Relaxed structures from a DFT study of the intrinsic stacking fault on (111) in a random zinc-blende ZnSe0.5S0.5 alloy

They can include metastable forms and reference structures, such as a clean host or a free molecule. Learned potentials proposed many of the starting structures, and made any amorphous part.

The alloy (36 S, 36 Se and 72 Zn atoms), relaxed in r2SCAN:
144
Lattice="11.7238 -6.7687 0 0 13.5374 0 1.954 1.1281 19.1651" pbc="T T T"
Zn 1.998 1.128 0.345
Zn 9.858 1.165 0.34
Zn 11.714 4.421 0.348
Zn 7.789 -2.25 0.388
Zn 11.746 -2.153 0.353
Zn 5.803 1.161 0.448
Zn 3.993 4.562 0.424
Zn 5.784 7.832 0.443
Zn 1.959 7.908 0.4
Zn 9.774 7.884 0.409
Zn 3.819 11.337 0.418
Zn 7.836 4.393 0.453
Se 7.744 -2.261 2.815
Se 11.764 -2.232 2.789
Se 1.993 1.149 2.778
S 5.86 1.146 2.8
Se 9.774 1.164 2.786
S 7.776 4.48 2.816
Se 11.719 4.47 2.789
S 3.97 4.553 2.769
S 1.99 7.913 2.754
S 5.808 7.856 2.787
Se 9.732 7.867 2.836
S 3.918 11.277 2.772
Zn 3.988 2.336 3.534
Zn 2.065 5.701 3.523
Zn 3.91 9.033 3.516
Zn 2.015 12.373 3.542
Zn 5.771 -1.064 3.623
Zn 9.748 -1.126 3.592
Zn 7.754 2.276 3.635
Zn 9.696 5.561 3.643
Zn 5.875 5.651 3.588
Zn 7.694 8.97 3.597
Zn 11.721 -4.522 3.665
Zn 11.812 2.189 3.661
S 5.91 5.648 5.947
S 11.698 -4.551 6.008
S 5.857 -1.091 5.987
Se 9.734 -1.111 6.022
Se 3.957 2.272 5.978
S 7.818 2.275 5.995
S 11.707 2.253 6.01
S 9.749 5.615 5.991
Se 1.972 5.666 5.966
Se 3.909 9.018 5.978
Se 7.797 8.993 6.044
Se 1.942 12.397 5.971
Zn 11.725 -2.333 6.742
Zn 7.809 4.518 6.727
Zn 11.655 4.477 6.741
Zn 7.722 -2.232 6.842
Zn 5.942 1.104 6.819
Zn 1.918 1.163 6.758
Zn 9.76 1.21 6.798
Zn 4.009 4.577 6.759
Zn 9.812 7.827 6.823
Zn 3.97 11.325 6.793
Zn 5.841 7.8 6.881
Zn 1.888 7.949 6.858
S 7.788 -2.263 9.193
Se 11.696 -2.254 9.176
Se 1.971 1.112 9.199
S 5.918 1.089 9.17
S 9.756 1.136 9.152
Se 3.944 4.547 9.196
Se 7.808 4.545 9.18
Se 11.701 4.501 9.193
S 1.946 7.909 9.2
S 5.852 7.896 9.234
S 9.732 7.905 9.182
Se 3.947 11.254 9.233
Zn 9.685 -1.084 9.899
Zn 7.826 2.221 9.924
Zn 7.798 9.035 9.946
Zn 11.659 -4.557 9.971
Zn 5.932 -1.103 10.019
Zn 4.014 2.228 9.955
Zn 11.703 2.178 9.958
Zn 1.942 5.702 9.973
Zn 9.768 5.722 10.04
Zn 3.896 8.942 10.028
Zn 5.873 5.721 10.094
Zn 1.96 12.373 10.085
S 7.772 8.998 12.306
Se 11.703 -4.574 12.399
S 5.853 -1.169 12.355
Se 9.735 -1.127 12.352
Se 3.951 2.238 12.395
Se 7.8 2.284 12.363
Se 11.754 2.285 12.397
Se 1.991 5.677 12.414
S 5.872 5.69 12.434
S 9.764 5.693 12.382
S 3.92 9.021 12.382
S 1.966 12.369 12.43
Zn 9.667 -3.444 13.116
Zn 3.927 -0.091 13.141
Zn 9.768 3.485 13.144
Zn 7.819 6.79 13.124
Zn 5.862 10.129 13.072
Zn 7.722 -0.024 13.163
Zn 1.954 3.375 13.209
Zn 11.738 6.662 13.218
Zn 3.987 6.842 13.241
Zn 2.048 10.168 13.234
Zn 11.71 0.009 13.26
Zn 5.875 3.484 13.253
Se 9.791 -3.407 15.55
S 1.975 3.408 15.546
Se 5.81 10.113 15.533
Se 3.903 -0.002 15.583
Se 7.802 0.016 15.588
S 11.784 0.016 15.592
S 5.85 3.413 15.604
Se 9.787 3.417 15.584
Se 7.789 6.742 15.576
S 11.748 6.735 15.561
S 3.889 6.78 15.584
S 1.96 10.144 15.597
Zn 11.799 -2.216 16.287
Zn 9.855 1.098 16.33
Zn 1.89 1.185 16.28
Zn 3.905 4.535 16.28
Zn 7.788 -2.29 16.371
Zn 5.849 1.216 16.44
Zn 11.799 4.542 16.399
Zn 5.793 7.849 16.446
Zn 9.832 7.822 16.352
Zn 1.977 7.917 16.366
Zn 3.847 11.248 16.444
Zn 7.761 4.467 16.469
Se 11.741 -2.237 18.729
Se 1.964 1.095 18.719
S 11.732 4.502 18.747
Se 3.957 4.559 18.722
S 1.997 7.952 18.727
S 5.873 1.143 18.789
Se 9.772 1.173 18.765
S 7.818 4.499 18.82
Se 9.747 7.826 18.793
S 5.823 7.892 18.793
S 3.902 11.259 18.787
Se 7.745 11.258 18.795

The alloy (36 S, 36 Se and 72 Zn atoms), relaxed in r2SCAN:
144
Lattice="11.7238 -6.7687 0 0 13.5374 0 -1.954 1.1281 19.1643" pbc="T T T"
Zn 1.999 1.124 0.348
Zn 9.857 1.167 0.334
Zn 0.025 4.614 0.348
Zn 3.815 -2.201 0.422
Zn 7.787 -2.246 0.389
Zn 3.991 4.56 0.426
Zn 5.775 7.831 0.442
Zn 1.959 7.908 0.404
Zn 9.777 7.884 0.406
Zn -0.006 11.19 0.353
Zn 5.801 1.163 0.452
Zn 7.833 4.392 0.45
Se 7.743 -2.253 2.815
Se 1.999 1.142 2.781
S 5.855 1.151 2.805
Se 9.777 1.169 2.78
Se 0.05 4.535 2.782
S 7.772 4.476 2.812
S 3.968 4.551 2.772
S 1.993 7.915 2.759
S 5.796 7.854 2.785
Se 9.745 7.864 2.833
Se 0.008 11.237 2.795
S 3.909 11.277 2.777
Zn 3.981 2.337 3.548
Zn 2.067 5.706 3.527
Zn 3.906 9.039 3.533
Zn 2.018 -1.16 3.577
Zn 5.756 -1.062 3.618
Zn 9.761 -1.122 3.576
Zn 7.756 2.272 3.636
Zn 9.698 5.548 3.624
Zn 5.874 5.648 3.59
Zn 7.694 8.964 3.561
Zn 0.014 2.249 3.666
Zn 0.089 8.956 3.667
S 5.828 -1.086 5.979
Se 9.757 -1.104 6.004
S 0.001 2.226 6.009
Se 3.94 2.279 5.995
S 7.822 2.265 5.996
S 5.909 5.639 5.95
S 9.75 5.586 5.967
Se 1.973 5.679 5.971
S -0.016 9.014 6.016
Se 3.896 9.032 6.001
Se 7.798 8.977 5.997
Se 1.941 12.407 6.014
Zn 7.725 -2.231 6.727
Zn 7.81 4.507 6.728
Zn 9.827 7.81 6.731
Zn 5.935 1.112 6.809
Zn 1.918 1.168 6.837
Zn 9.766 1.206 6.815
Zn 0.012 4.442 6.758
Zn 3.998 4.588 6.773
Zn -0.075 11.232 6.752
Zn 3.964 -2.21 6.861
Zn 5.839 7.802 6.854
Zn 1.878 7.948 6.894
S 3.909 -2.257 9.205
Se 7.77 -2.244 9.166
S 1.992 1.105 9.183
S 5.866 1.114 9.158
S 9.772 1.147 9.173
Se 0.026 4.527 9.196
Se 7.798 4.505 9.182
Se 3.919 4.556 9.211
S 1.938 7.929 9.243
S 5.806 7.899 9.201
Se 9.795 7.858 9.181
Se 0.016 11.246 9.205
Zn 3.927 2.215 9.908
Zn 7.81 2.178 9.945
Zn 7.755 8.977 9.933
Zn 2.014 -1.109 9.978
Zn 5.788 -1.084 9.952
Zn 9.751 -1.062 9.951
Zn 0.089 2.221 9.985
Zn -0.024 8.953 10.042
Zn 3.889 9.045 9.968
Zn 9.775 5.597 10.099
Zn 1.957 5.732 10.066
Zn 5.875 5.723 10.067
S 3.863 9 12.321
S 1.94 12.364 12.329
Se 5.827 -1.127 12.386
Se 9.804 -1.089 12.398
Se 0.037 2.236 12.415
Se 3.893 2.281 12.353
Se 7.848 2.287 12.387
S 9.781 5.6 12.438
S 1.959 5.693 12.417
S 5.862 5.692 12.4
S 0.008 9.024 12.39
Se 7.799 8.964 12.374
Zn 5.86 3.479 13.143
Zn 3.906 6.786 13.123
Zn 1.951 10.134 13.074
Zn 5.767 10.085 13.121
Zn 0.024 13.44 13.141
Zn 9.76 -3.388 13.207
Zn 3.799 -0.024 13.16
Zn 9.859 3.399 13.24
Zn 1.971 3.488 13.243
Zn 7.833 6.672 13.222
Zn 0.076 6.838 13.236
Zn 7.81 0.015 13.264
S 9.79 -3.359 15.544
Se 1.903 10.115 15.534
Se 3.892 0.016 15.586
S 7.88 0.018 15.595
S 1.945 3.413 15.597
Se 5.882 3.417 15.584
S 9.776 3.376 15.601
Se 3.881 6.74 15.576
S 7.843 6.739 15.564
S -0.019 6.778 15.579
Se 5.887 10.128 15.554
Se -0.001 13.533 15.583
Zn 9.71 -5.582 16.278
Zn 7.892 -2.215 16.29
Zn 5.947 1.098 16.328
Zn 0 4.533 16.276
Zn 9.796 1.148 16.367
Zn 1.942 1.218 16.44
Zn 7.892 4.545 16.399
Zn 1.883 7.848 16.442
Zn 5.923 7.821 16.357
Zn -0.059 11.247 16.446
Zn 3.882 11.248 16.372
Zn 3.853 4.465 16.467
Se 7.831 -2.235 18.73
S 7.825 4.506 18.747
Se 0.05 4.555 18.718
Se 9.783 7.862 18.717
S -1.91 7.952 18.727
S 1.965 1.143 18.79
Se 5.861 1.176 18.763
S 3.907 4.499 18.818
Se 5.836 7.827 18.797
S 1.91 7.889 18.79
S -0.006 11.258 18.788
Se 3.835 11.259 18.797

The alloy (36 S, 36 Se and 72 Zn atoms), relaxed in r2SCAN:
144
Lattice="11.7238 -6.7687 0 0 13.5374 0 0 -2.2562 19.1648" pbc="T T T"
Zn 1.999 1.125 0.349
Zn 9.854 1.161 0.334
Zn 11.715 4.424 0.347
Zn 0.025 4.618 0.347
Zn 9.777 -5.654 0.415
Zn 3.816 -2.201 0.415
Zn 7.79 -2.246 0.386
Zn 7.831 4.395 0.45
Zn 3.994 4.564 0.424
Zn 1.96 7.902 0.403
Zn 5.801 1.16 0.451
Zn 5.781 7.824 0.45
Se 9.739 -5.674 2.843
S 3.915 -2.257 2.769
Se 7.747 -2.251 2.812
Se 1.996 1.147 2.782
S 5.854 1.148 2.804
Se 9.768 1.157 2.779
Se 0.048 4.545 2.781
S 7.766 4.489 2.813
S 3.972 4.562 2.771
S 5.803 7.843 2.795
S 1.998 7.902 2.758
Se -0.001 11.25 2.786
Zn 3.983 2.35 3.531
Zn 2.068 5.69 3.548
Zn 3.913 9.041 3.512
Zn 7.689 -4.563 3.569
Zn 2.02 -1.163 3.563
Zn 5.765 -1.067 3.623
Zn 9.759 -1.133 3.601
Zn 7.753 2.287 3.618
Zn 9.688 5.547 3.645
Zn 5.869 5.641 3.63
Zn 0.088 8.961 3.621
Zn 0.007 2.264 3.658
Se 7.787 -4.54 6.006
S 11.711 -4.52 5.998
Se 1.95 -1.134 5.998
S 5.849 -1.092 5.988
Se 9.758 -1.123 6.035
Se 3.948 2.303 5.972
S 7.821 2.292 5.972
S 11.707 2.252 5.959
Se 1.976 5.638 6
S 5.893 5.62 6.004
S 9.734 5.584 5.993
Se 3.908 9.034 5.972
Zn 9.821 -5.712 6.71
Zn 9.762 1.219 6.739
Zn 11.657 4.455 6.73
Zn 3.975 -2.216 6.848
Zn 7.728 -2.229 6.818
Zn 5.939 1.126 6.752
Zn 1.922 1.186 6.751
Zn 0.008 4.438 6.848
Zn 7.801 4.501 6.808
Zn 1.875 7.946 6.795
Zn 3.99 4.565 6.886
Zn 5.838 7.802 6.852
Se 9.749 -5.641 9.153
S 3.961 -2.285 9.191
S 7.787 -2.265 9.167
Se 9.756 1.135 9.191
Se 1.978 1.162 9.192
Se 5.874 1.155 9.197
S 0.008 4.502 9.195
S 3.921 4.543 9.238
S 7.765 4.531 9.171
Se 1.966 7.875 9.233
S 5.842 7.869 9.199
Se 0.006 11.249 9.179
Zn 7.737 -4.486 9.902
Zn 5.872 -1.166 9.949
Zn 9.756 -1.209 9.918
Zn 11.708 -4.462 9.993
Zn 2.041 -1.159 9.951
Zn 7.823 2.351 10.045
Zn 1.945 5.56 10.024
Zn 9.703 5.596 9.952
Zn 5.856 5.653 9.99
Zn 3.973 9.041 9.994
Zn 11.722 2.228 10.117
Zn 3.922 2.346 10.058
S 5.822 5.612 12.335
S 3.898 8.979 12.34
Se 7.784 -4.517 12.354
Se 1.991 -1.148 12.392
Se 5.846 -1.103 12.38
Se 9.802 -1.099 12.37
Se 0.034 2.29 12.426
S 3.916 2.307 12.411
S 7.813 2.311 12.385
S 1.966 5.636 12.379
Se 9.749 5.578 12.386
S 0.012 8.987 12.45
Zn 7.822 0.1 13.138
Zn 5.861 3.396 13.127
Zn 3.905 6.747 13.076
Zn 7.722 6.708 13.127
Zn 1.98 10.061 13.143
Zn 11.719 -6.783 13.212
Zn 5.765 -3.417 13.16
Zn 3.916 0.104 13.245
Zn 9.781 3.284 13.225
Zn 2.037 3.456 13.235
Zn 0.09 6.778 13.232
Zn 9.753 -3.368 13.257
S 0.022 0.025 15.548
Se 3.856 6.731 15.536
Se 5.848 -3.372 15.587
S 9.83 -3.365 15.589
S 3.896 0.031 15.598
Se 7.837 0.035 15.58
S 1.937 3.396 15.579
Se 5.836 3.356 15.578
S 9.794 3.354 15.566
Se 7.841 6.749 15.558
S 0.005 6.76 15.595
Se 1.952 10.151 15.584
Zn 9.848 -5.597 16.291
Zn 7.899 -2.285 16.324
Zn 1.954 1.152 16.28
Zn 11.662 4.571 16.279
Zn 3.896 -2.166 16.437
Zn 9.845 1.159 16.402
Zn 7.877 4.439 16.356
Zn 0.025 4.533 16.361
Zn 3.839 4.465 16.442
Zn 1.892 7.863 16.445
Zn 5.835 7.862 16.378
Zn 5.807 1.08 16.467
Se 9.788 -5.621 18.733
S 9.777 1.117 18.75
Se 2.005 1.173 18.723
S 0.044 4.568 18.722
Se 0.012 11.249 18.717
S 3.918 -2.242 18.787
Se 7.813 -2.211 18.759
S 5.862 1.113 18.819
Se 7.793 4.444 18.796
S 3.869 4.506 18.789
S 1.946 7.871 18.789
Se 5.791 7.869 18.803

The alloy (36 S, 36 Se and 72 Zn atoms), relaxed in r2SCAN:
144
Lattice="11.7238 -6.7687 0 0 13.5374 0 -1.954 1.1281 19.1648" pbc="T T T"
Zn 1.998 1.121 0.335
Zn 9.86 1.166 0.327
Zn 3.819 -2.199 0.422
Zn 7.791 -2.244 0.411
Zn 5.8 1.155 0.444
Zn 7.832 4.393 0.45
Zn 0.029 4.62 0.354
Zn 3.991 4.56 0.433
Zn 5.782 7.826 0.44
Zn 1.963 7.906 0.398
Zn 9.774 7.881 0.406
Zn -0.009 11.193 0.357
S 3.915 -2.257 2.778
Se 7.753 -2.248 2.84
Se 1.989 1.139 2.767
S 5.852 1.139 2.796
Se 9.776 1.17 2.77
Se 0.051 4.548 2.79
S 7.767 4.481 2.812
S 3.968 4.551 2.781
S 5.808 7.848 2.783
S 1.998 7.912 2.752
Se 9.733 7.863 2.832
Se -0.008 11.246 2.799
Zn 3.976 2.325 3.524
Zn 2.072 5.708 3.539
Zn 3.918 9.036 3.507
Zn 2.014 -1.164 3.56
Zn 5.763 -1.065 3.634
Zn 9.769 -1.109 3.596
Zn 0.001 2.254 3.636
Zn 7.748 2.273 3.606
Zn 5.873 5.647 3.603
Zn 9.681 5.557 3.641
Zn 0.093 8.956 3.64
Zn 7.693 8.969 3.574
S 5.849 -1.096 5.999
Se 9.769 -1.08 6.023
S -0.013 2.229 5.968
Se 3.935 2.258 5.962
S 7.819 2.265 5.953
S 5.899 5.637 5.966
S 9.727 5.601 5.986
Se 1.985 5.677 5.985
S -0.016 9.018 5.979
Se 3.92 9.016 5.961
Se 7.789 8.983 6.01
Se 1.937 12.407 5.99
Zn 9.819 -3.413 6.728
Zn 1.89 3.355 6.731
Zn 5.937 3.43 6.723
Zn 9.77 3.364 6.699
Zn -0.099 13.546 6.73
Zn 5.853 -3.298 6.828
Zn 3.946 -0.028 6.841
Zn 7.74 0.062 6.789
Zn 7.813 6.671 6.835
Zn 1.886 10.101 6.771
Zn 4.016 6.726 6.861
Zn 0.024 6.857 6.869
S 7.789 -0.009 9.143
S 5.853 -3.374 9.175
Se 9.737 -3.359 9.163
S 3.933 -0.028 9.186
Se 1.947 3.427 9.168
Se 5.875 3.402 9.164
Se 9.776 3.362 9.158
S 7.789 6.747 9.191
S 0.02 6.792 9.219
S 3.943 6.774 9.218
Se 1.974 10.118 9.21
Se -0.031 13.528 9.186
Zn 5.878 -1.138 9.922
Zn 9.761 -1.037 9.923
Zn 3.903 2.192 9.93
Zn 7.748 8.985 9.905
Zn 2.009 -1.108 10.002
Zn 7.815 2.172 9.966
Zn -0.017 2.28 10.012
Zn 1.971 5.727 10.024
Zn 5.865 5.694 10.03
Zn 3.99 8.991 9.988
Zn 9.685 5.645 10.058
Zn -0.003 8.97 10.071
S 3.883 8.989 12.341
S 1.939 12.366 12.349
Se 5.848 -1.139 12.367
Se 9.807 -1.083 12.381
Se 0.018 2.25 12.439
Se 3.886 2.279 12.372
Se 7.851 2.286 12.407
S 9.766 5.606 12.408
S 1.96 5.692 12.388
S 5.857 5.678 12.376
S 0.015 9.037 12.413
Se 7.798 8.962 12.358
Zn 3.908 6.771 13.119
Zn 1.969 10.134 13.085
Zn 5.78 10.082 13.135
Zn 0.009 13.442 13.133
Zn 9.742 -3.375 13.218
Zn 3.816 -0.034 13.153
Zn 9.858 3.413 13.243
Zn 1.964 3.495 13.246
Zn 5.858 3.476 13.152
Zn 7.821 6.67 13.208
Zn 0.081 6.839 13.225
Zn 7.816 0.01 13.268
S 7.838 6.74 15.55
Se 1.909 10.116 15.546
S 9.781 -3.352 15.552
Se 3.898 0.011 15.581
S 7.882 0.017 15.596
S 1.941 3.416 15.599
Se 5.879 3.418 15.591
S 9.777 3.383 15.602
Se 3.88 6.733 15.571
S -0.017 6.777 15.57
Se 5.891 10.131 15.564
Se -0.008 13.532 15.576
Zn 9.704 -5.581 16.271
Zn 7.89 -2.209 16.308
Zn 5.948 1.096 16.328
Zn -0.003 4.536 16.278
Zn 5.92 7.818 16.349
Zn 1.941 1.214 16.425
Zn 9.8 1.151 16.359
Zn 7.891 4.549 16.399
Zn 1.885 7.845 16.44
Zn 3.886 11.249 16.384
Zn 3.849 4.464 16.473
Zn -0.057 11.25 16.451
Se 7.833 -2.232 18.747
S 7.825 4.507 18.746
Se 0.05 4.557 18.721
Se 9.778 7.861 18.71
S -1.906 7.953 18.719
S 1.965 1.139 18.777
Se 5.864 1.171 18.764
S 3.907 4.497 18.824
Se 5.838 7.824 18.788
S 1.915 7.886 18.789
S -0.006 11.26 18.794
Se 3.843 11.26 18.809

The alloy (36 S, 36 Se and 72 Zn atoms), relaxed in r2SCAN:
144
Lattice="11.7238 -6.7687 0 0 13.5374 0 0 -2.2562 19.1647" pbc="T T T"
Zn 1.997 1.125 0.333
Zn 9.859 1.166 0.326
Zn 9.774 -5.654 0.402
Zn 3.818 -2.199 0.424
Zn 7.792 -2.244 0.412
Zn 5.799 1.156 0.444
Zn 11.713 4.425 0.361
Zn 0.027 4.624 0.353
Zn 3.991 4.562 0.434
Zn 5.783 7.826 0.44
Zn 1.962 7.906 0.395
Zn 7.832 4.393 0.451
Se 9.736 -5.675 2.83
S 3.918 -2.258 2.779
Se 7.753 -2.248 2.84
Se 1.99 1.14 2.765
S 5.851 1.138 2.797
Se 9.774 1.17 2.771
S 7.767 4.478 2.812
Se 11.718 4.477 2.803
Se 0.049 4.553 2.788
S 3.967 4.55 2.782
S 5.81 7.842 2.784
S 1.999 7.909 2.751
Zn 3.976 2.326 3.524
Zn 2.071 5.705 3.544
Zn 3.92 9.033 3.504
Zn 7.695 -4.569 3.57
Zn 2.019 -1.164 3.558
Zn 5.765 -1.064 3.639
Zn 9.767 -1.107 3.6
Zn 0.004 2.26 3.631
Zn 7.746 2.271 3.609
Zn 5.873 5.641 3.606
Zn 9.68 5.555 3.64
Zn 0.094 8.955 3.636
Se 7.789 -4.548 6.004
S 11.717 -4.527 5.962
Se 1.945 -1.129 5.987
S 5.85 -1.089 6.004
Se 9.764 -1.076 6.028
S 11.708 2.249 5.974
Se 3.935 2.266 5.961
S 7.811 2.264 5.957
S 5.895 5.625 5.971
S 9.724 5.596 5.985
Se 1.985 5.67 5.991
Se 3.921 9.016 5.958
Zn 11.628 -6.752 6.698
Zn 9.821 -3.411 6.725
Zn 5.934 3.422 6.749
Zn 9.765 3.352 6.696
Zn 5.851 -3.292 6.825
Zn 3.95 -0.012 6.842
Zn 7.739 0.067 6.808
Zn 1.899 3.35 6.755
Zn 7.805 6.677 6.819
Zn 1.886 10.099 6.765
Zn 4.015 6.727 6.856
Zn 0.025 6.857 6.864
Se 11.699 -6.765 9.144
S 5.848 -3.363 9.171
Se 9.741 -3.358 9.16
S 3.941 -0.002 9.186
S 7.792 0.001 9.165
Se 9.769 3.335 9.155
Se 1.968 3.411 9.2
Se 5.866 3.38 9.198
S 0.028 6.788 9.213
S 3.94 6.777 9.21
S 7.767 6.76 9.171
Se 1.972 10.119 9.204
Zn 7.744 -4.538 9.9
Zn 2.014 -1.092 9.949
Zn 5.869 -1.13 9.92
Zn 9.77 -1.038 9.922
Zn 9.686 5.649 9.95
Zn 11.705 -4.494 10.014
Zn 3.905 2.182 10.047
Zn 7.812 2.176 10.035
Zn 1.973 5.724 10.018
Zn 5.855 5.685 10.016
Zn 3.99 8.993 9.983
Zn 0.005 8.962 10.076
S 3.901 8.97 12.335
Se 7.785 -4.53 12.353
Se 1.981 -1.131 12.396
Se 5.845 -1.099 12.363
Se 9.807 -1.07 12.38
Se 0.035 2.287 12.442
S 3.911 2.277 12.402
S 7.811 2.273 12.378
S 5.819 5.612 12.359
Se 9.747 5.583 12.388
S 1.975 5.67 12.38
S 0.013 8.986 12.42
Zn 5.767 -3.417 13.143
Zn 5.86 3.376 13.101
Zn 7.722 6.703 13.15
Zn 3.912 6.755 13.109
Zn 1.979 10.066 13.116
Zn 11.711 -6.782 13.239
Zn 9.75 -3.356 13.239
Zn 7.815 0.084 13.174
Zn 9.777 3.274 13.197
Zn 2.044 3.467 13.208
Zn 0.096 6.795 13.247
Zn 3.915 0.091 13.264
S 9.793 3.349 15.544
Se 5.849 -3.372 15.574
S 9.831 -3.361 15.578
S 0.018 0.023 15.567
S 3.894 0.025 15.609
Se 7.833 0.028 15.604
Se 5.834 3.347 15.561
S 1.941 3.4 15.561
Se 3.859 6.733 15.56
Se 7.843 6.746 15.574
S 0.009 6.765 15.603
Se 1.949 10.15 15.564
Zn 9.846 -5.588 16.297
Zn 7.899 -2.296 16.332
Zn 1.953 1.159 16.277
Zn 7.875 4.428 16.346
Zn 11.659 4.561 16.274
Zn 3.894 -2.176 16.432
Zn 9.846 1.163 16.4
Zn 0.029 4.532 16.353
Zn 3.842 4.458 16.441
Zn 5.84 7.87 16.387
Zn 5.802 1.082 16.474
Zn 1.893 7.872 16.452
Se 9.787 -5.613 18.74
S 9.779 1.123 18.748
Se 2.003 1.178 18.721
S 0.046 4.571 18.715
Se 0.009 11.244 18.712
S 3.917 -2.245 18.781
Se 7.816 -2.214 18.765
S 5.859 1.114 18.825
Se 7.792 4.438 18.786
S 3.87 4.502 18.789
S 1.946 7.879 18.796
Se 5.796 7.877 18.811

The alloy (36 S, 36 Se and 72 Zn atoms), relaxed in r2SCAN:
144
Lattice="11.7238 -6.7687 0 0 13.5374 0 1.954 1.1281 19.1649" pbc="T T T"
Zn 1.994 1.124 0.333
Zn 9.858 1.164 0.327
Zn 7.789 -2.246 0.412
Zn 11.748 -2.147 0.352
Zn 5.8 1.153 0.446
Zn 7.833 4.393 0.446
Zn 11.711 4.427 0.358
Zn 3.993 4.56 0.436
Zn 5.784 7.825 0.438
Zn 1.961 7.907 0.399
Zn 9.771 7.882 0.405
Zn 3.816 11.339 0.422
Se 7.749 -2.25 2.842
Se 11.775 -2.218 2.789
Se 1.988 1.143 2.765
S 5.854 1.134 2.798
Se 9.778 1.168 2.771
S 3.973 4.548 2.783
S 7.771 4.478 2.809
Se 11.716 4.483 2.801
S 5.81 7.846 2.781
S 2.001 7.913 2.752
Se 9.731 7.866 2.831
S 3.916 11.282 2.776
Zn 3.979 2.32 3.524
Zn 2.076 5.706 3.536
Zn 3.923 9.038 3.504
Zn 11.723 -4.512 3.636
Zn 5.761 -1.068 3.643
Zn 9.765 -1.112 3.596
Zn 11.819 2.192 3.634
Zn 7.749 2.269 3.606
Zn 5.879 5.646 3.6
Zn 9.678 5.562 3.642
Zn 7.692 8.968 3.581
Zn 2.017 12.378 3.557
S 11.707 -4.539 5.968
S 5.844 -1.101 6.01
Se 9.757 -1.088 6.024
Se 3.937 2.247 5.961
S 7.814 2.259 5.953
S 11.709 2.258 5.972
S 5.906 5.639 5.963
S 9.72 5.608 5.988
Se 1.993 5.673 5.98
Se 3.929 9.024 5.958
Se 7.783 8.984 6.018
Se 1.944 12.414 5.986
Zn 9.813 -3.421 6.74
Zn 1.895 3.345 6.724
Zn 5.932 3.433 6.714
Zn 9.763 3.367 6.689
Zn 11.629 6.773 6.721
Zn 7.73 0.057 6.8
Zn 11.743 0.086 6.829
Zn 4.026 6.736 6.848
Zn 1.895 10.107 6.759
Zn 3.949 -0.033 6.868
Zn 7.809 6.679 6.854
Zn 5.856 10.241 6.859
Se 9.765 3.369 9.144
Se 9.73 -3.373 9.177
S 3.939 -0.036 9.218
S 7.773 -0.015 9.157
S 11.738 0.017 9.172
Se 1.955 3.41 9.159
Se 5.861 3.415 9.154
Se 11.711 6.744 9.175
S 3.96 6.792 9.202
S 7.777 6.761 9.216
Se 1.998 10.13 9.196
S 5.859 10.166 9.211
Zn 9.764 -1.037 9.9
Zn 7.797 2.183 9.944
Zn 1.981 5.735 9.934
Zn 11.714 -4.507 9.995
Zn 5.874 -1.146 9.99
Zn 3.915 2.19 9.951
Zn 11.737 2.202 9.986
Zn 9.692 5.66 10.036
Zn 3.987 8.992 10.018
Zn 7.743 8.99 9.979
Zn 2.011 12.421 10.045
Zn 5.852 5.69 10.053
S 5.845 -1.181 12.339
S 7.763 8.985 12.337
Se 11.714 -4.565 12.421
Se 9.751 -1.121 12.354
Se 3.929 2.237 12.397
Se 7.792 2.275 12.38
Se 11.758 2.298 12.422
Se 1.996 5.687 12.388
S 5.861 5.679 12.405
S 9.75 5.674 12.38
S 3.938 9.034 12.379
S 1.974 12.38 12.4
Zn 9.666 -3.442 13.114
Zn 3.929 -0.09 13.141
Zn 7.805 6.77 13.126
Zn 5.867 10.133 13.101
Zn 7.718 -0.038 13.153
Zn 1.953 3.395 13.229
Zn 5.861 3.479 13.245
Zn 9.759 3.477 13.165
Zn 11.735 6.655 13.195
Zn 3.99 6.847 13.225
Zn 2.062 10.183 13.225
Zn 11.723 0.015 13.266
S 11.748 6.732 15.543
Se 9.792 -3.403 15.551
Se 3.903 -0.002 15.58
Se 7.802 0.01 15.581
S 11.79 0.016 15.595
S 1.976 3.417 15.56
S 5.846 3.413 15.598
Se 9.786 3.414 15.6
Se 7.786 6.734 15.576
S 3.892 6.783 15.57
Se 5.813 10.118 15.555
S 1.967 10.152 15.591
Zn 11.796 -2.213 16.299
Zn 9.854 1.091 16.329
Zn 1.886 1.185 16.269
Zn 3.91 4.543 16.283
Zn 9.833 7.82 16.339
Zn 7.795 -2.288 16.387
Zn 5.85 1.215 16.432
Zn 11.803 4.545 16.397
Zn 5.793 7.846 16.445
Zn 1.984 7.923 16.357
Zn 7.755 4.463 16.474
Zn 3.846 11.253 16.454
Se 11.738 -2.232 18.741
Se 1.959 1.094 18.709
S 11.734 4.504 18.745
Se 3.958 4.561 18.725
S 2.001 7.955 18.718
S 5.87 1.141 18.781
Se 9.77 1.168 18.764
S 7.813 4.495 18.825
Se 9.746 7.823 18.781
S 5.822 7.886 18.793
S 3.898 11.262 18.796
Se 7.748 11.259 18.811
